Relaxed structures: R-3m SrSn2As2(0001) on R-3m PtCoO2(0001)

4 cells of SrSn2As2(0001) on 9 of PtCoO2(0001), with [2-1-10] along [1-210]; the film is strained by −0.2% and −0.2% in the plane and +0.3% along its normal. The learned potential PET-MAD placed the film on the substrate, for up to three pairs of terminations. DFT then relaxed up to 6 Å on each side of the interface, with the rest of the substrate held and the rest of the film rigid, and the same atoms of each slab alone.

The interface (16 As, 18 Co, 36 O, 18 Pt, 16 Sn and 8 Sr atoms), relaxed in r2SCAN+rVV10:
112
Lattice="8.4461 0 0 -4.223 7.3145 0 0 0 40.96" pbc="T T F"
O 1.41 0.813 6.653
O 4.225 0.813 6.653
O 7.041 0.813 6.653
O 0.002 3.251 6.653
O 2.818 3.251 6.653
O 5.633 3.251 6.653
O -1.405 5.689 6.653
O 1.41 5.689 6.653
O 4.225 5.689 6.653
Co 0.002 1.625 7.523
Co 2.817 1.625 7.523
Co 5.633 1.625 7.523
Co -1.406 4.063 7.523
Co 1.409 4.063 7.523
Co 4.225 4.063 7.523
Co -2.814 6.501 7.523
Co 0.002 6.501 7.523
Co 2.817 6.501 7.523
O -1.406 2.436 8.52
O 1.409 2.436 8.52
O 4.225 2.436 8.52
O -2.814 4.874 8.52
O 0.002 4.874 8.52
O 2.817 4.874 8.52
O -4.221 7.312 8.52
O -1.406 7.312 8.52
O 1.409 7.312 8.52
Pt 1.407 2.437 10.49
Pt 4.223 2.437 10.49
Pt 7.038 2.437 10.49
Pt 0 4.875 10.49
Pt 2.815 4.875 10.49
Pt 5.63 4.875 10.49
Pt -1.408 7.313 10.49
Pt 1.407 7.313 10.49
Pt 4.223 7.313 10.49
O 1.407 2.439 12.485
O 4.222 2.43 12.495
O 7.034 2.439 12.487
O -2.81 4.878 12.495
O -0.004 4.881 12.5
O 2.804 4.881 12.493
O -1.407 7.312 12.5
O 1.4 7.313 12.5
O 4.22 7.312 12.485
Co 1.405 0.812 13.452
Co 4.218 0.815 13.485
Co 7.035 0.811 13.453
Co -0.002 3.252 13.453
Co 2.813 3.252 13.463
Co 5.628 3.251 13.469
Co -1.413 5.689 13.485
Co 1.405 5.689 13.481
Co 4.22 5.688 13.463
O -0.005 1.626 14.434
O 2.795 1.624 14.405
O 5.646 1.619 14.408
O -1.397 4.051 14.408
O 1.393 4.052 14.404
O 4.219 4.064 14.432
O -2.826 6.517 14.405
O 2.816 6.517 14.404
O -0.006 6.504 14.5
Pt -0.01 1.63 16.543
Pt 2.808 1.642 16.594
Pt 5.586 1.64 16.583
Pt -1.444 4.093 16.583
Pt 1.412 4.068 16.575
Pt -2.835 6.497 16.594
Pt 2.812 6.494 16.575
Pt -0.016 6.51 16.666
Pt 4.228 4.059 16.779
Sn 4.202 1.921 18.744
Sn -2.377 5.153 18.744
Sn 2.318 5.162 18.725
Sn 0.011 1.618 19.054
As -0.025 6.516 19.346
As 2.106 2.844 20.371
As 6.351 2.834 20.36
As 4.22 6.505 20.371
Sr 2.131 0.394 22.164
Sr 6.303 0.389 22.168
Sr -0.001 4.097 22.169
Sr 4.222 4.063 22.238
As 0.008 1.62 24.153
As 4.231 1.62 24.153
As -2.104 5.277 24.153
As 2.119 5.277 24.153
Sn 2.119 2.839 25.514
Sn 6.342 2.839 25.514
Sn 0.008 6.496 25.514
Sn 4.231 6.496 25.514
Sn 2.119 0.401 27.759
Sn 6.342 0.401 27.759
Sn 0.008 4.058 27.759
Sn 4.231 4.058 27.759
As 0.008 1.62 29.12
As 4.231 1.62 29.12
As -2.104 5.277 29.12
As 2.119 5.277 29.12
Sr 2.115 2.84 31.095
Sr 6.338 2.84 31.095
Sr 0.004 6.497 31.095
Sr 4.227 6.497 31.095
As 2.115 0.403 33.027
As 6.338 0.403 33.027
As 0.003 4.06 33.027
As 4.226 4.06 33.027
Sn 0.005 1.62 34.417
Sn 4.228 1.62 34.417
Sn -2.107 5.277 34.417
Sn 2.116 5.277 34.417

The strained slab of R-3m SrSn2As2(0001) alone (16 As, 16 Sn and 8 Sr atoms), relaxed in r2SCAN+rVV10:
40
Lattice="8.4461 0 0 -4.223 7.3145 0 0 0 28.8" pbc="T T F"
Sn -0.013 1.629 6.581
Sn 4.21 1.629 6.581
Sn -2.125 5.287 6.581
Sn 2.098 5.287 6.581
As 2.103 2.846 7.976
As 6.326 2.846 7.976
As -0.009 6.503 7.976
As 4.214 6.503 7.976
Sr 2.097 0.411 9.942
Sr 6.32 0.411 9.942
Sr -0.015 4.068 9.942
Sr 4.208 4.068 9.942
As -0.008 1.626 11.916
As 4.216 1.626 11.916
As -2.119 5.283 11.916
As 2.104 5.283 11.916
Sn 2.104 2.845 13.277
Sn 6.327 2.845 13.277
Sn -0.008 6.502 13.277
Sn 4.215 6.502 13.277
Sn 2.104 0.407 15.522
Sn 6.327 0.407 15.522
Sn -0.008 4.064 15.522
Sn 4.215 4.064 15.522
As -0.008 1.626 16.883
As 4.216 1.626 16.883
As -2.119 5.283 16.883
As 2.104 5.283 16.883
Sr 2.1 2.845 18.858
Sr 6.323 2.845 18.858
Sr -0.011 6.503 18.858
Sr 4.212 6.503 18.858
As 2.1 0.409 20.79
As 6.323 0.409 20.79
As -0.012 4.066 20.79
As 4.211 4.066 20.79
Sn -0.011 1.626 22.18
Sn 4.212 1.626 22.18
Sn -2.122 5.283 22.18
Sn 2.101 5.283 22.18

The interface (16 As, 18 Co, 36 O, 18 Pt, 16 Sn and 8 Sr atoms), relaxed in r2SCAN+rVV10:
112
Lattice="8.4461 0 0 -4.223 7.3145 0 0 0 40.96" pbc="T T F"
Pt 0.004 0.025 6.804
Pt 2.819 0.025 6.804
Pt 5.635 0.025 6.804
Pt -1.404 2.463 6.804
Pt 1.412 2.463 6.804
Pt 4.227 2.463 6.804
Pt -2.811 4.901 6.804
Pt 0.004 4.901 6.804
Pt 2.819 4.901 6.804
O 0.002 0.003 8.911
O 2.817 0.003 8.911
O 5.633 0.003 8.911
O -1.406 2.441 8.911
O 1.41 2.441 8.911
O 4.225 2.441 8.911
O -2.813 4.879 8.911
O 0.002 4.879 8.911
O 2.817 4.879 8.911
Co 1.409 0.815 9.847
Co 4.224 0.815 9.847
Co 7.04 0.815 9.847
Co 0.001 3.253 9.847
Co 2.817 3.253 9.847
Co 5.632 3.253 9.847
Co -1.406 5.691 9.847
Co 1.409 5.691 9.847
Co 4.224 5.691 9.847
O 0.002 1.627 10.808
O 2.817 1.627 10.808
O 5.632 1.627 10.808
O -1.406 4.066 10.808
O 1.409 4.066 10.808
O 4.225 4.066 10.808
O -2.814 6.504 10.808
O 0.002 6.504 10.808
O 2.817 6.504 10.808
Pt 0 1.627 12.823
Pt 2.817 1.64 12.806
Pt 5.635 1.628 12.823
Pt -1.406 4.057 12.797
Pt 1.416 4.064 12.807
Pt 4.216 4.063 12.806
Pt -2.821 6.51 12.796
Pt 0.011 6.512 12.797
Pt 2.819 6.51 12.823
O -0.005 1.627 14.837
O 2.813 1.644 14.8
O 5.631 1.627 14.837
O -1.409 4.047 14.78
O 1.415 4.061 14.801
O 4.208 4.06 14.8
O -2.835 6.515 14.779
O 0.015 6.514 14.78
O 2.813 6.508 14.837
Co -2.807 4.887 15.715
Co -0.015 4.887 15.72
Co -1.41 7.306 15.714
Co -1.411 2.461 15.804
Co 1.42 2.451 15.789
Co 4.205 2.451 15.79
Co 2.812 4.862 15.789
Co -4.21 7.309 15.803
Co 1.388 7.308 15.804
O -1.413 5.695 16.679
O 1.456 0.805 16.762
O 4.171 0.805 16.762
O 7.034 0.817 16.838
O 0.014 3.305 16.767
O 2.811 3.255 16.781
O 5.613 3.303 16.763
O 1.369 5.653 16.768
O 4.255 5.654 16.763
Sn 2.811 0.794 18.552
Sn 0.746 4.442 18.559
Sn 4.93 4.475 18.552
Sn 7.018 0.821 18.947
As -1.382 5.665 19.957
As 0.674 1.999 20.072
As 4.912 2.035 20.076
As 2.823 5.728 20.074
Sr -1.421 3.265 22.072
Sr 2.793 3.259 22.067
Sr -3.498 6.89 22.082
Sr 0.678 6.904 22.072
As 2.819 0.804 24.045
As 7.042 0.804 24.045
As 0.708 4.462 24.045
As 4.931 4.462 24.045
Sn 0.708 2.023 25.406
Sn 4.931 2.023 25.406
Sn -1.404 5.681 25.406
Sn 2.819 5.681 25.406
Sn -1.404 3.243 27.651
Sn 2.819 3.243 27.651
Sn -3.515 6.9 27.651
Sn 0.708 6.9 27.651
As 2.819 0.804 29.012
As 7.042 0.804 29.012
As 0.708 4.462 29.012
As 4.931 4.462 29.012
Sr 0.704 2.024 30.988
Sr 4.927 2.024 30.988
Sr -1.408 5.681 30.988
Sr 2.815 5.681 30.988
As -1.408 3.245 32.919
As 2.815 3.245 32.919
As -3.52 6.902 32.919
As 0.703 6.902 32.919
Sn 2.816 0.805 34.309
Sn 7.039 0.805 34.309
Sn 0.705 4.462 34.309
Sn 4.928 4.462 34.309
